Relaxed point defects in Ni4B3 (C2/c)

Each is one defect in a periodic cell, named by the atoms that it adds and removes. Nearby atoms may have rearranged, and its site needn't be the most stable one. Unless it was free, the lattice is the bulk crystal's, which may come from another functional.

One interstitial Cl atom (B36ClNi48), relaxed in r2SCAN with the lattice free:
85
Lattice="4.8574 2.3744 -7.6931 0.0179 9.7615 0.0991 9.5113 -2.4221 0.0975" pbc="T T T"
Ni 11.507 1.167 -7.614
Ni 5.212 10.93 -7.578
Ni 7.726 6.017 -7.538
Ni 11.536 6.041 -7.53
Ni 14.089 6.052 -7.534
B 6.491 4.358 -7.343
Ni 10.931 8.476 -7.322
B 9.619 2.008 -7.17
B 12.716 4.363 -7.228
B 6.507 9.35 -7.153
B 9.609 6.883 -7.055
B 12.834 9.369 -6.994
B 4.517 6.799 -6.194
Ni 6.384 2.714 -6.095
Ni 12.678 2.758 -5.977
Ni 9.617 5.163 -5.976
Ni 6.429 7.66 -6.016
Ni 9.528 10.08 -5.927
B 4.455 2.014 -5.761
B 7.667 4.418 -5.807
Ni 5.752 5.227 -5.838
Ni 12.821 7.58 -5.842
B 10.782 1.988 -5.686
B 10.805 6.891 -5.616
B 7.642 9.324 -5.635
B 4.609 8.373 -5.518
Ni 8.89 2.771 -5.407
Ni 12.032 0.335 -5.349
Ni 12.236 5.2 -5.275
Ni 8.869 7.651 -5.312
Ni 5.72 10.006 -5.294
B 5.576 2.047 -4.319
B 11.893 2.102 -4.174
B 8.777 4.51 -4.242
B 8.776 9.356 -4.152
B 11.902 6.959 -4.118
Ni 7.489 1.177 -3.883
Ni 6.952 3.557 -3.891
Ni 10.051 1.213 -3.778
Ni 3.698 1.264 -3.801
Ni 4.212 3.663 -3.793
Cl 5.447 5.626 -3.795
Ni 7.591 6.104 -3.784
Ni 10.581 3.658 -3.697
Ni 10.047 6.105 -3.698
Ni 10.642 8.528 -3.691
Ni 4.241 8.631 -3.617
Ni 6.923 8.572 -3.587
B 2.397 2.799 -3.389
B 5.585 0.377 -3.323
B 8.779 2.772 -3.343
Ni 3.436 6.175 -3.318
B 2.338 7.754 -3.302
B 8.762 7.68 -3.217
Ni 8.71 -0.33 -2.174
Ni 5.486 2.15 -2.229
Ni 2.258 4.439 -2.156
Ni 8.542 4.487 -2.127
Ni 2.327 9.407 -2.141
Ni 5.53 6.969 -1.965
B 6.761 0.355 -1.913
B 6.661 3.715 -1.907
B 3.574 2.833 -1.831
B 9.907 2.854 -1.781
B 3.592 7.714 -1.78
B 9.942 7.737 -1.756
Ni 1.696 2.044 -1.643
Ni 7.904 2.131 -1.591
Ni 4.856 -0.347 -1.543
Ni 1.635 6.974 -1.527
Ni 4.814 4.499 -1.405
B 6.766 5.36 -1.407
Ni 8.028 6.993 -1.414
B 1.597 0.349 -0.483
B 7.907 0.344 -0.427
Ni 0.308 3.693 -0.355
B 1.644 5.289 -0.394
B 4.758 2.799 -0.343
B 4.81 7.712 -0.28
B 8.033 5.343 -0.191
Ni 3.508 1.226 -0.017
Ni 6.028 1.202 0.035
Ni 9.223 -1.202 0.105
Ni 3.519 6.12 0.08
Ni 2.913 8.531 0.098
